Relaxed surfaces of CaLaCo2H6 (Fm-3m)

Miller indices refer to the conventional cell with roughly a = 7.2 Å. A slab's termination, or an adsorbate's site, needn't be the most stable one. Unless it was free, the lattice is the bulk crystal's, which may come from another functional.

A (110) slab (5 Ca, 10 Co, 30 H and 5 La atoms), relaxed in r2SCAN:
50
Lattice="5.1033 0 0 0 7.2172 0 0 0 28.3983" pbc="T T F"
H 3.726 1.791 8.07
H 3.726 5.427 8.07
Ca 5.052 0 8.749
La 0 3.608 8.885
H 2.507 0 9.195
H 2.543 3.609 9.24
Co 2.578 1.807 9.293
Co 2.578 5.41 9.293
H 1.257 1.825 10.38
H 1.257 5.392 10.38
H 3.867 1.838 10.454
H 3.867 5.379 10.454
La 2.561 0 11.575
H 0.026 3.609 11.626
Ca 2.569 3.609 11.592
H 0.013 0 11.68
Co 0.014 1.819 11.651
Co 0.014 5.398 11.651
H 1.283 1.814 12.923
H 3.858 1.81 12.933
H 1.283 5.403 12.923
H 3.858 5.408 12.933
Ca 0.013 0 14.199
H 2.567 0 14.199
Co 2.569 1.805 14.199
La 0.017 3.609 14.199
H 2.571 3.609 14.199
Co 2.569 5.412 14.199
H 1.283 1.814 15.476
H 3.858 1.81 15.465
H 1.283 5.403 15.476
H 3.858 5.408 15.465
H 0.013 0 16.718
Co 0.014 1.819 16.748
Co 0.014 5.398 16.748
La 2.561 0 16.824
H 0.026 3.609 16.772
Ca 2.569 3.609 16.806
H 3.867 1.838 17.944
H 3.867 5.379 17.944
H 1.257 1.825 18.019
H 1.257 5.392 18.019
Co 2.578 1.807 19.106
Co 2.578 5.41 19.106
H 2.507 0 19.203
H 2.543 3.609 19.159
La 0 3.608 19.513
Ca 5.052 0 19.649
H 3.726 1.791 20.328
H 3.726 5.427 20.328

A (110) slab (5 Ca, 10 Co, 30 H and 5 La atoms), relaxed in r2SCAN with the first 20 atoms held:
50
Lattice="5.1033 0 0 0 7.2172 0 0 0 27.1225" pbc="T T F"
H 0 0 11.647
La 2.552 0 11.647
Co 0 1.804 11.647
H 0 3.609 11.647
Ca 2.552 3.609 11.647
Co 0 5.413 11.647
H 1.276 1.804 12.923
H 3.827 1.804 12.923
H 1.276 5.413 12.923
H 3.827 5.413 12.923
Ca 0 0 14.199
H 2.552 0 14.199
Co 2.552 1.804 14.199
La 0 3.609 14.199
H 2.552 3.609 14.199
Co 2.552 5.413 14.199
H 1.276 1.804 15.475
H 3.827 1.804 15.475
H 1.276 5.413 15.475
H 3.827 5.413 15.475
H 1.292 1.788 8.112
H 3.811 1.788 8.112
H 1.292 5.429 8.113
H 3.811 5.429 8.113
Ca 0 0 8.739
La 0 3.609 8.899
Co 2.552 1.786 9.236
Co 2.552 5.431 9.237
H 2.552 0 9.259
H 2.552 3.609 9.276
H 1.274 1.83 10.473
H 3.829 1.83 10.473
H 1.274 5.387 10.473
H 3.829 5.387 10.473
H 0 0 16.717
Co 0 1.818 16.742
Co 0 5.399 16.742
La 2.552 0 16.826
H 0 3.609 16.761
Ca 2.552 3.609 16.816
H 1.226 1.833 17.984
H 3.877 1.833 17.984
H 1.226 5.384 17.983
H 3.877 5.384 17.983
Co 2.552 1.817 19.064
Co 2.552 5.4 19.064
H 2.552 3.609 19.242
H 2.552 0 19.284
Ca 0 0 19.591
La 0 3.609 19.584

A (111) slab (6 Ca, 12 Co, 36 H and 6 La atoms, net moment 2.6 μB), relaxed in r2SCAN with the first 22 atoms held:
60
Lattice="5.1033 0 0 0 8.8392 0 0 0 28.1405" pbc="T T F"
Co 0 0 11.987
Co 2.552 4.42 11.987
H 1.276 0.737 13.029
H 3.827 0.737 13.029
Ca 0 2.946 13.029
H 2.552 2.946 13.029
H 1.276 5.156 13.029
H 3.827 5.156 13.029
H 0 7.366 13.029
Ca 2.552 7.366 13.029
Co 2.552 1.473 14.07
Co 0 5.893 14.07
La 0 0 15.112
H 2.552 0 15.112
H 1.276 2.21 15.112
H 3.827 2.21 15.112
H 0 4.42 15.112
La 2.552 4.42 15.112
H 1.276 6.629 15.112
H 3.827 6.629 15.112
Co 0 2.946 16.154
Co 2.552 7.366 16.154
H 1.192 2.301 8.469
H 3.911 2.301 8.469
H 2.552 8.736 8.519
Ca 0 0.01 8.686
Co 2.552 1.497 8.789
Ca 2.552 4.409 8.75
H 0 4.434 8.916
H 1.302 6.619 8.941
H 3.801 6.619 8.941
Co 0 2.975 9.723
Co 2.552 7.327 9.81
La 0 5.891 10.822
H 0 1.462 10.919
La 2.552 1.476 10.876
H 1.284 3.718 10.942
H 3.819 3.718 10.942
H 1.265 8.079 10.944
H 3.838 8.079 10.944
H 2.552 5.883 10.978
H 0 1.515 17.16
Ca 2.552 1.5 17.171
H 1.251 3.661 17.165
H 3.852 3.661 17.165
H 2.552 5.911 17.151
H 1.317 8.089 17.163
H 3.786 8.089 17.163
Ca 0 5.879 17.293
Co 0 8.829 18.141
Co 2.552 4.419 18.217
H 1.253 0.754 19.066
H 3.851 0.754 19.066
H 2.552 2.92 19.139
H 1.314 5.109 19.132
H 3.789 5.109 19.132
H 0 7.462 19.098
La 0 2.917 19.4
La 2.552 7.445 19.385
Co 2.552 1.28 20.018

A (331) slab (7 Ca, 14 Co, 42 H and 7 La atoms, net moment 1.1 μB), relaxed in r2SCAN with the first 25 atoms held:
70
Lattice="5.1033 0 0 2.5517 11.1224 0 0 0 26.8162" pbc="T T F"
Co 2.552 2.927 11.545
H 2.552 1.171 11.959
Ca 5.103 1.171 11.959
H 3.827 6.732 11.959
H 6.379 6.732 11.959
Co 5.103 10.537 12.373
H 1.276 3.22 12.787
H 3.827 3.22 12.787
La 2.552 8.781 12.787
H 5.103 8.781 12.787
Co 5.103 7.025 13.201
Ca 2.552 5.269 13.615
H 5.103 5.269 13.615
H 3.827 10.83 13.615
H 6.379 10.83 13.615
Co 5.103 3.512 14.029
La 2.552 1.756 14.443
H 5.103 1.756 14.443
H 3.827 7.317 14.443
H 6.379 7.317 14.443
Co 0 0 14.857
H 1.276 3.805 15.271
H 3.827 3.805 15.271
H 2.552 9.366 15.271
Ca 5.103 9.366 15.271
H 5.103 7.445 7.895
La 2.552 7.555 7.884
H 1.276 2.124 8.045
H 3.827 2.124 8.045
Ca 2.552 4.033 8.365
Co 5.103 5.962 8.513
H 5.103 4.283 8.651
H 3.77 9.611 8.821
H 6.437 9.611 8.821
Co 5.103 2.363 9.118
La 2.552 0.586 9.313
H 3.762 6.186 9.527
H 6.445 6.186 9.527
H 5.103 0.593 9.591
Co 2.552 9.94 9.923
H 2.552 8.156 10.328
Ca 5.103 8.238 10.272
H 1.28 2.634 10.358
H 3.824 2.634 10.358
Co 2.552 6.438 10.723
La 5.103 4.7 11.093
H 2.552 4.682 11.159
H 3.83 10.257 11.162
H 6.376 10.257 11.162
Co 2.552 7.653 15.647
H 1.275 0.224 16.034
H 3.828 0.224 16.034
La 5.103 5.84 16.119
H 2.552 5.865 16.067
Co 2.552 4.036 16.589
H 2.552 2.285 16.846
H 3.782 7.935 16.859
H 6.424 7.935 16.859
Co 2.552 0.515 17.271
Ca 5.103 2.339 17.366
H 5.103 9.793 17.723
La 2.552 9.924 17.925
H 1.355 4.267 18.045
H 3.748 4.267 18.045
Co 5.103 8.09 17.987
Co 5.103 5.16 18.095
H 1.295 0.74 18.364
H 3.808 0.74 18.364
Ca 2.552 6.295 18.746
H 5.103 6.599 18.923

A (221) slab (9 Ca, 18 Co, 54 H and 9 La atoms), relaxed in r2SCAN:
90
Lattice="5.1033 0 0 0 15.31 0 0 0 26.4658" pbc="T T F"
H 1.288 5.76 8.013
H 1.274 13.294 8.04
H 2.701 15.212 8.118
Ca 0.06 0.039 8.242
La 2.549 7.707 8.445
H 5.068 7.679 8.553
H 1.22 2.238 8.691
H 3.936 2.265 8.678
Co 2.587 1.376 8.786
Co 0.051 6.144 9.123
Co 2.521 13.644 9.135
Ca 2.55 4.207 9.158
H 1.327 9.783 9.199
H 3.763 9.801 9.21
La 5.074 11.949 9.434
H 5.078 4.408 9.558
H 2.531 11.956 9.719
Co 5.102 2.62 10.059
H 3.785 6.463 10.196
H 1.309 6.5 10.252
Co 2.528 10.229 10.266
H 1.236 14.003 10.328
H 3.836 13.985 10.279
La 2.561 0.869 10.805
H 2.546 8.505 10.847
Ca 5.094 8.595 10.768
H 0.004 0.817 10.893
H 1.262 3.033 11.364
H 3.831 3.031 11.373
Co 2.55 6.837 11.397
H 1.256 10.66 11.479
H 3.811 10.663 11.472
Co 5.094 14.406 11.507
La 5.093 5.102 11.901
H 2.544 5.152 11.977
H 5.089 12.722 12.049
Ca 2.535 12.78 12.005
Co 2.542 3.446 12.571
H 1.278 7.236 12.612
H 3.818 7.236 12.605
Co 5.099 11.075 12.654
H 1.249 14.825 12.742
H 3.832 14.823 12.736
H 2.538 1.7 13.233
Ca 5.102 1.7 13.234
La 2.542 9.355 13.234
H 5.095 9.355 13.234
H 1.249 3.885 13.725
H 3.832 3.888 13.731
Co 5.099 7.635 13.813
H 1.278 11.474 13.855
H 3.818 11.474 13.862
Co 2.542 15.264 13.896
H 5.089 5.988 14.418
Ca 2.535 5.93 14.462
H 2.544 13.558 14.49
La 5.093 13.608 14.566
Co 5.094 4.304 14.96
H 3.811 8.047 14.995
H 1.256 8.05 14.989
H 1.262 0.367 15.103
H 3.831 0.369 15.094
Co 2.55 11.873 15.07
H 0.005 2.583 15.574
H 2.546 10.205 15.62
La 2.561 2.531 15.662
Ca 5.094 10.115 15.699
H 1.237 4.708 16.139
H 3.836 4.726 16.188
Co 2.528 8.481 16.201
H 1.309 12.21 16.215
H 3.785 12.247 16.271
Co 5.102 0.781 16.407
H 2.531 6.754 16.748
H 5.078 14.303 16.909
La 5.074 6.762 17.033
Co 2.521 5.066 17.332
H 1.327 8.927 17.269
H 3.763 8.91 17.257
Co 0.051 12.567 17.344
Ca 2.55 14.504 17.31
Co 2.588 2.025 17.682
H 3.937 1.136 17.788
H 1.22 1.163 17.776
H 5.068 11.031 17.914
La 2.549 11.004 18.022
Ca 0.061 3.361 18.226
H 2.702 3.499 18.349
H 1.274 5.417 18.427
H 1.288 12.95 18.454

A (211) slab (7 Ca, 14 Co, 42 H and 7 La atoms), relaxed in r2SCAN:
70
Lattice="5.1033 0 0 0 12.5005 0 0 0 25.9524" pbc="T T F"
H 4.162 4.133 7.932
H 0.738 10.517 7.977
La 0.066 1.926 8.482
H 2.548 8.324 8.602
Ca 5.081 8.356 8.551
H 2.591 2.056 8.7
Co 0.025 5.079 8.804
Co 5.039 11.441 8.986
H 1.232 6.187 9.234
H 3.862 6.287 9.301
H 3.885 0.049 9.43
H 1.238 0.054 9.452
Ca 2.584 4.209 9.716
La 2.544 10.508 9.777
Co 2.559 7.329 9.968
Co 2.567 1.101 10.076
H 0.042 4.084 10.141
H 5.071 10.407 10.237
H 1.263 2.093 10.785
H 3.893 2.073 10.784
H 1.259 8.325 10.752
H 3.818 8.345 10.781
H 2.565 0.002 11.537
Co 0.019 3.083 11.511
La 5.096 6.223 11.452
H 2.546 6.258 11.453
Co 5.099 9.336 11.555
Ca 0.02 12.461 11.551
H 3.848 4.146 12.233
H 1.279 4.151 12.239
H 1.294 10.395 12.281
H 3.808 10.391 12.283
H 0.018 2.083 12.976
La 2.571 2.083 12.976
Co 2.555 5.228 12.952
H 0.005 8.334 12.976
Ca 2.548 8.334 12.976
Co 2.555 11.439 13
H 1.279 0.016 13.714
H 3.848 0.021 13.72
H 1.294 6.273 13.672
H 3.808 6.276 13.67
Co 0.019 1.084 14.442
Ca 0.02 4.206 14.402
H 2.565 4.165 14.416
Co 5.099 7.331 14.397
H 2.546 10.409 14.5
La 5.096 10.444 14.501
H 1.263 2.073 15.167
H 3.892 2.094 15.169
H 1.26 8.342 15.201
H 3.818 8.322 15.172
H 5.071 6.26 15.716
H 0.042 0.083 15.811
Co 2.567 3.066 15.877
Co 2.56 9.338 15.985
La 2.544 6.159 16.176
Ca 2.584 12.458 16.236
H 1.238 4.112 16.501
H 3.885 4.118 16.523
H 3.862 10.38 16.651
H 1.232 10.48 16.719
Co 5.038 5.227 16.966
Co 0.025 11.588 17.148
H 2.591 2.111 17.253
H 2.549 8.343 17.351
Ca 5.081 8.312 17.401
La 0.066 2.24 17.471
H 4.162 0.033 18.021
H 0.738 6.15 17.976
